Relaxed surfaces of Mg8CaZn15S24 (P1)

Miller indices refer to the conventional cell with roughly a = 9.2 Å, b = 11.6 Å, c = 9.2 Å, alpha = 90.0°, beta = 93.6°, gamma = 90.0°. A slab's termination, or an adsorbate's site, needn't be the most stable one. Unless it was free, the lattice is the bulk crystal's, which may come from another functional.

A (010) slab (1 Ca, 8 Mg, 24 S and 15 Zn atoms), relaxed in r2SCAN with the first 16 atoms held:
48
Lattice="9.2779 0 0 -0.5966 9.2617 0 0 0 25.0022" pbc="T T F"
S 6.59 5.629 11.328
S 7.941 0.128 11.545
S 2.499 0.978 11.529
Zn 1.415 3.037 11.503
Zn 5.101 3.848 11.472
Zn 5.668 7.75 11.454
Zn 0.27 8.556 11.502
S 2.964 4.797 11.586
Zn 3.872 0.78 13.425
Zn 7.635 1.458 13.445
S 5.509 2.508 13.386
S 0.102 2.998 13.416
Ca 8.135 5.327 13.44
Zn 2.749 6.236 13.442
S 0.669 7.281 13.407
S 4.352 7.951 13.387
S 2.436 0.97 7.447
S 6.797 5.593 7.369
S 7.888 0.217 7.486
S 2.947 4.852 7.5
Zn 1.781 3.023 8.041
Zn 5.064 4.325 8.007
Zn 6.125 7.637 7.996
Zn 0.112 8.938 8.034
Mg 3.791 0.775 9.435
Mg 8.103 5.4 9.395
Mg 7.622 1.515 9.512
S 5.424 2.607 9.515
Mg 2.676 6.151 9.521
S 4.393 7.922 9.497
S 0.075 3.282 9.58
S 0.476 7.243 9.558
S 7.886 0.267 15.447
S 2.646 0.967 15.428
S 2.944 4.949 15.401
Mg 1.377 3.046 15.502
Mg 5.106 3.79 15.519
Mg 5.619 7.717 15.539
Mg 0.262 8.526 15.487
S 6.758 5.583 15.713
Zn 7.539 1.99 16.95
Zn 4.292 0.686 17.009
Zn 2.591 6.623 16.953
Zn 8.599 5.331 17.054
S 5.447 2.515 17.544
S 0.028 3.252 17.501
S 0.496 7.18 17.497
S 4.324 7.89 17.57

A (11-1) slab (2 Ca, 16 Mg, 48 S and 30 Zn atoms), relaxed in r2SCAN with the first 32 atoms held:
96
Lattice="12.6942 0 0 -6.3472 13.5454 0 0 0 25.2475" pbc="T T F"
S 2.339 2.79 11.54
Zn -0.011 2.811 11.63
Zn 6.356 2.818 11.63
S 8.699 2.806 11.577
Zn -3.166 7.31 11.597
S -3.919 9.534 11.612
Zn 6.428 9.579 11.642
Zn 3.185 0.617 11.704
Zn 9.516 0.634 11.68
S 11.87 0.612 11.715
S -0.823 7.339 11.73
Zn 3.181 7.293 11.725
S 5.525 7.401 11.703
Zn -0.062 9.551 11.699
S 5.524 0.63 11.751
S 2.255 9.415 11.874
S 8.611 6.14 13.373
Mg 3.173 3.907 13.548
S -0.709 3.988 13.543
S 5.612 3.961 13.54
S 5.616 10.786 13.502
Mg 9.53 3.912 13.562
Zn 0.076 6.213 13.595
S 2.42 6.217 13.642
Zn 6.293 6.2 13.559
Mg -3.188 10.831 13.57
S -0.737 10.791 13.574
Zn 0.006 13.023 13.616
Zn 6.336 13.026 13.605
S -4.012 13.124 13.603
S 2.36 13.077 13.597
Mg 3.17 10.753 13.674
S 2.264 9.489 7.312
S 5.646 0.572 7.597
S 8.691 3.112 7.631
S -0.718 7.172 7.601
S 5.708 7.305 7.612
S 12.051 0.556 7.652
S 2.359 3.039 7.671
S -3.907 9.768 7.676
Mg 3.355 7.484 7.907
Mg -2.985 7.614 8.022
Mg 3.372 0.934 8.105
Mg 9.782 1.065 8.096
Zn 0.204 9.146 8.089
Zn 0.255 2.523 8.228
Zn 6.605 2.506 8.192
Zn 6.669 9.245 8.203
Zn 3.142 3.939 9.644
Zn 9.452 3.949 9.644
Ca 2.976 10.658 9.587
S -0.862 3.866 9.724
S 5.512 3.867 9.713
Mg -0.021 6.173 9.688
Mg 6.306 6.193 9.676
S 8.767 6.189 9.711
S -0.72 10.599 9.681
S 5.677 10.648 9.711
Zn -3.145 10.663 9.661
Mg -0.107 13.023 9.668
Mg 6.405 12.98 9.693
S 2.341 13.229 9.723
S 2.458 6.189 9.774
S -3.818 12.945 9.792
S 5.507 0.487 15.545
S -0.673 7.266 15.543
Zn 9.497 0.535 15.595
S 11.862 0.48 15.551
Zn 3.133 0.563 15.61
Mg -0.045 2.8 15.611
S 2.413 2.79 15.573
Mg 6.331 2.79 15.609
S 8.807 2.79 15.621
S 5.639 7.236 15.592
Zn 3.218 7.281 15.628
Mg 0.038 9.599 15.63
Mg 6.238 9.661 15.627
S -4.014 9.888 15.644
Ca -3.376 7.31 15.715
S 2.515 9.559 15.709
Zn 3.401 4.252 17.034
Zn 0.298 5.823 17.026
Zn 0.226 12.635 17.026
Zn 3.44 11.12 17.131
Zn -2.911 11.268 17.105
Zn 6.602 12.657 17.063
Zn 9.751 4.196 17.201
Zn 6.528 5.737 17.157
S 2.449 6.218 17.532
S 2.371 13.053 17.513
S 5.5 3.817 17.633
S -0.755 3.934 17.626
S -0.8 10.74 17.618
S -3.971 13.181 17.587
S 5.573 10.764 17.679
S 8.617 5.98 17.919

A (-111) slab (2 Ca, 16 Mg, 48 S and 30 Zn atoms), relaxed in r2SCAN with the first 32 atoms held:
96
Lattice="12.6942 0 0 6.3427 13.5449 0 0 0 25.0239" pbc="T T F"
S 2.334 4.1 11.37
Mg 6.423 3.981 11.535
Mg 12.604 3.981 11.512
Zn 3.167 6.259 11.497
S 5.521 6.278 11.534
Zn 9.53 6.271 11.524
S 11.869 6.318 11.537
Zn 9.524 12.911 11.539
S 18.214 13.049 11.514
Mg 6.338 10.726 11.568
S 8.789 10.696 11.591
Mg 12.69 10.727 11.567
S 15.151 10.768 11.603
S 11.867 13.041 11.581
Zn 15.871 13.014 11.618
S 8.873 4.031 11.651
S 2.264 0.318 13.441
S 8.68 7.396 13.373
S 15.052 7.367 13.411
Zn 6.423 0.547 13.49
Zn 12.641 0.509 13.483
S 8.767 0.59 13.51
Ca 3.1 2.814 13.541
S 5.766 2.778 13.545
Zn 9.561 2.801 13.548
Zn 6.334 7.348 13.459
Zn 12.698 7.356 13.467
Zn 9.519 9.578 13.515
Zn 15.864 9.568 13.497
S 11.942 2.774 13.578
S 5.52 9.548 13.567
S 11.872 9.551 13.565
S 2.386 3.967 7.423
S 14.983 10.528 7.395
Ca 15.723 13.047 7.365
S 8.797 10.706 7.52
S 8.723 3.875 7.555
S 5.544 6.229 7.644
S 18.377 13.032 7.562
S 11.901 6.222 7.659
S 11.975 13.003 7.699
Zn 6.586 4.298 8.106
Zn 12.968 4.29 8.087
Zn 9.756 5.791 8.129
Zn 3.37 5.863 8.117
Zn 12.929 10.978 8.085
Zn 6.652 11.091 8.075
Zn 9.784 12.615 8.142
Mg 3.128 2.817 9.423
Zn 12.685 0.499 9.509
S 5.595 2.801 9.548
S 11.961 2.762 9.491
Zn 6.301 7.313 9.542
Zn 12.702 7.306 9.546
Mg 9.488 9.537 9.52
S 5.64 9.58 9.508
Mg 15.859 9.663 9.465
S 2.385 0.48 9.621
Zn 6.33 0.555 9.64
Mg 9.497 2.814 9.612
S 8.675 7.223 9.564
S 15.061 7.328 9.571
S 11.945 9.539 9.568
S 8.663 0.544 9.733
S 5.622 6.169 15.361
Mg 9.488 6.214 15.428
S 11.953 6.202 15.369
S 15.018 10.635 15.415
S 11.97 12.94 15.375
S 18.3 12.93 15.415
Zn 6.375 3.923 15.502
S 8.741 3.875 15.464
Mg 3.153 6.273 15.531
S 8.675 10.586 15.45
Zn 6.305 10.68 15.494
Zn 12.644 10.681 15.494
Mg 9.503 12.886 15.51
Mg 15.849 12.935 15.542
Zn 12.61 3.947 15.572
S 2.263 4.017 15.778
Zn 9.761 9.221 16.945
Zn 16.108 9.318 16.947
Mg 6.554 0.879 17.05
Zn 9.742 2.46 16.976
Mg 6.558 7.672 17.025
Mg 12.905 7.684 17.045
Mg 12.921 0.899 17.051
Zn 3.424 2.519 17.059
S 2.518 0.526 17.528
S 5.574 2.999 17.463
S 11.849 2.967 17.508
S 8.837 7.269 17.51
S 5.542 9.774 17.467
S 11.865 9.775 17.466
S 8.827 0.51 17.574
S 15.19 7.386 17.57

A (-131) slab (4 Ca, 32 Mg, 96 S and 60 Zn atoms), relaxed in r2SCAN with the first 96 atoms held:
192
Lattice="12.6942 0 0 6.3383 23.4524 0 0 0 26.5938" pbc="T T F"
Mg 3.159 4.844 10.896
S 5.61 4.849 10.936
S 11.963 4.777 10.941
Zn 3.167 8.818 10.933
Zn 9.53 8.841 10.95
S 11.869 8.888 10.937
S 11.865 20.567 10.938
Ca 9.45 0.995 11.039
Mg 9.518 4.948 10.974
S 5.521 8.852 10.955
Zn 9.519 12.701 11.021
Zn 15.864 12.683 11.01
S 5.607 16.541 10.994
S 11.981 16.543 10.966
Mg 15.863 16.548 11.047
Mg 9.526 16.563 11.042
Zn 15.869 20.461 11.029
Zn 9.522 20.589 11.047
S 18.211 20.594 11.001
Zn 3.217 0.987 11.051
S 5.597 0.979 11.091
S 12.115 0.966 11.06
S 5.52 12.701 11.081
S 11.872 12.703 11.077
S 2.334 6.884 11.902
S 8.68 10.74 11.989
S 15.052 10.734 12.036
Zn 12.775 2.916 12.147
Mg 6.423 6.864 12.104
Mg 12.604 6.852 12.085
Zn 6.334 10.742 12.088
Zn 12.698 10.753 12.091
Zn 6.351 14.63 12.136
S 8.694 14.577 12.147
Zn 12.679 14.63 12.142
Mg 6.341 18.583 12.146
Mg 12.683 18.583 12.147
Zn 12.634 22.422 12.141
Zn 6.416 22.458 12.128
S 8.761 22.506 12.124
S 2.428 2.886 12.192
Zn 6.285 2.973 12.175
S 8.873 6.965 12.18
S 15.029 14.541 12.164
S 8.802 18.637 12.157
S 15.134 18.568 12.182
S 14.952 22.236 12.201
S 8.602 3.148 12.311
S 11.872 2.976 14.325
S 5.614 10.638 14.327
Mg 9.504 10.706 14.283
S 11.955 10.71 14.323
S 5.519 14.75 14.324
Zn 9.512 14.679 14.319
S 11.866 14.713 14.341
Zn 15.875 14.703 14.336
Zn 3.181 2.869 14.416
S 5.524 3.003 14.387
Zn 9.529 2.998 14.433
S 5.766 6.827 14.447
Zn 9.561 6.848 14.438
Ca 3.1 6.856 14.425
Mg 3.168 10.809 14.36
Zn 9.515 18.544 14.397
Zn 15.864 18.562 14.407
Mg 9.513 22.41 14.434
S 11.952 22.402 14.38
Mg 15.871 22.424 14.428
S 18.326 22.404 14.352
S 11.942 6.84 14.478
S 5.522 18.564 14.464
S 11.865 18.562 14.467
S 8.679 12.745 15.289
S 8.703 16.595 15.422
S 15.025 16.601 15.376
Mg 6.347 0.992 15.532
S 8.809 1.045 15.543
Mg 12.689 0.991 15.533
Zn 12.641 4.831 15.527
Zn 6.423 4.867 15.514
S 8.767 4.914 15.51
Zn 6.425 8.777 15.533
Mg 6.255 12.714 15.471
Mg 12.768 12.725 15.491
Zn 6.349 16.614 15.477
Zn 12.679 16.603 15.474
S 8.679 20.402 15.55
S 15.039 20.439 15.534
Zn 6.329 20.491 15.528
Zn 12.696 20.491 15.522
S 2.446 0.977 15.569
S 2.264 4.645 15.587
S 8.773 8.747 15.579
Zn 12.63 8.834 15.562
S 15.218 12.826 15.566
S 14.947 9.009 15.697
Ca 9.468 18.542 7.344
S 5.645 3.02 7.467
S 12.005 3.004 7.476
S 5.752 10.69 7.503
S 12.096 10.69 7.495
S 5.601 14.705 7.502
S 11.962 14.72 7.526
S 12.07 18.552 7.542
S 12.064 22.386 7.508
S 18.43 22.411 7.481
S 5.619 6.847 7.603
S 11.97 6.842 7.618
S 5.703 18.557 7.689
Mg 16.135 22.385 7.873
Zn 9.874 2.997 8.011
Mg 3.476 10.734 7.985
Mg 9.832 10.656 8.031
Zn 3.548 3.027 8.092
Zn 3.485 6.835 8.156
Zn 9.84 6.799 8.166
Zn 9.873 14.617 8.202
Zn 16.203 14.723 8.167
Zn 16.233 18.521 8.214
Mg 9.835 22.498 8.16
S 8.768 1.042 8.408
Mg 6.306 0.997 8.634
S 2.353 4.895 8.578
Zn 6.29 4.895 8.639
S 8.713 4.869 8.647
Zn 12.636 4.883 8.647
Mg 12.709 0.992 8.656
S 15.052 8.742 8.71
Zn 6.268 8.786 8.685
Zn 12.645 8.791 8.675
Mg 6.312 12.715 8.703
Mg 12.661 12.715 8.699
Zn 6.292 16.533 8.721
Zn 12.614 16.638 8.659
S 15.07 16.614 8.71
Zn 12.628 20.46 8.666
S 2.5 1.124 8.805
S 8.686 8.673 8.76
S 8.797 12.695 8.777
S 15.147 12.777 8.769
S 8.666 16.447 8.754
S 15.082 20.419 8.799
Zn 6.282 20.573 8.754
S 8.654 20.571 8.87
S 5.626 4.783 17.746
S 5.505 8.824 17.695
S 11.971 16.5 17.73
S 5.598 16.583 17.695
S 11.854 20.605 17.718
S 18.194 20.609 17.727
S 5.519 0.965 17.848
Zn 9.454 0.952 17.848
S 11.874 0.978 17.849
S 11.97 4.784 17.786
S 11.851 8.914 17.79
S 12.077 12.692 17.832
Mg 15.822 16.621 17.751
Mg 9.459 16.654 17.835
Zn 15.774 20.51 17.802
Zn 9.439 20.551 17.805
Zn 3.098 0.968 17.871
Mg 3.132 4.788 17.906
Mg 9.497 4.804 17.88
Zn 9.415 8.732 17.91
Zn 3.114 8.85 17.902
S 5.611 12.697 17.852
Ca 9.373 12.674 17.949
Zn 15.863 12.707 17.885
Zn 6.644 22.497 18.321
Zn 12.995 22.491 18.319
Zn 6.69 2.851 18.381
Zn 13.059 2.856 18.403
Zn 6.595 10.69 18.415
Zn 13.139 10.735 18.359
Zn 13.154 14.63 18.355
Zn 6.632 14.684 18.431
Mg 6.643 6.848 18.5
Mg 12.966 6.882 18.469
Mg 6.641 18.625 18.48
Mg 12.953 18.595 18.46
S 8.769 22.469 18.899
S 15.125 22.452 18.877
S 8.785 2.804 19.037
S 2.549 6.891 18.973
S 15.238 10.787 19.028
S 15.246 14.627 19.006
S 15.224 18.614 18.975
S 8.911 18.681 19.008
S 2.446 2.803 19.109
S 8.906 6.807 19.052
S 8.626 10.464 19.204
S 8.654 14.869 19.24
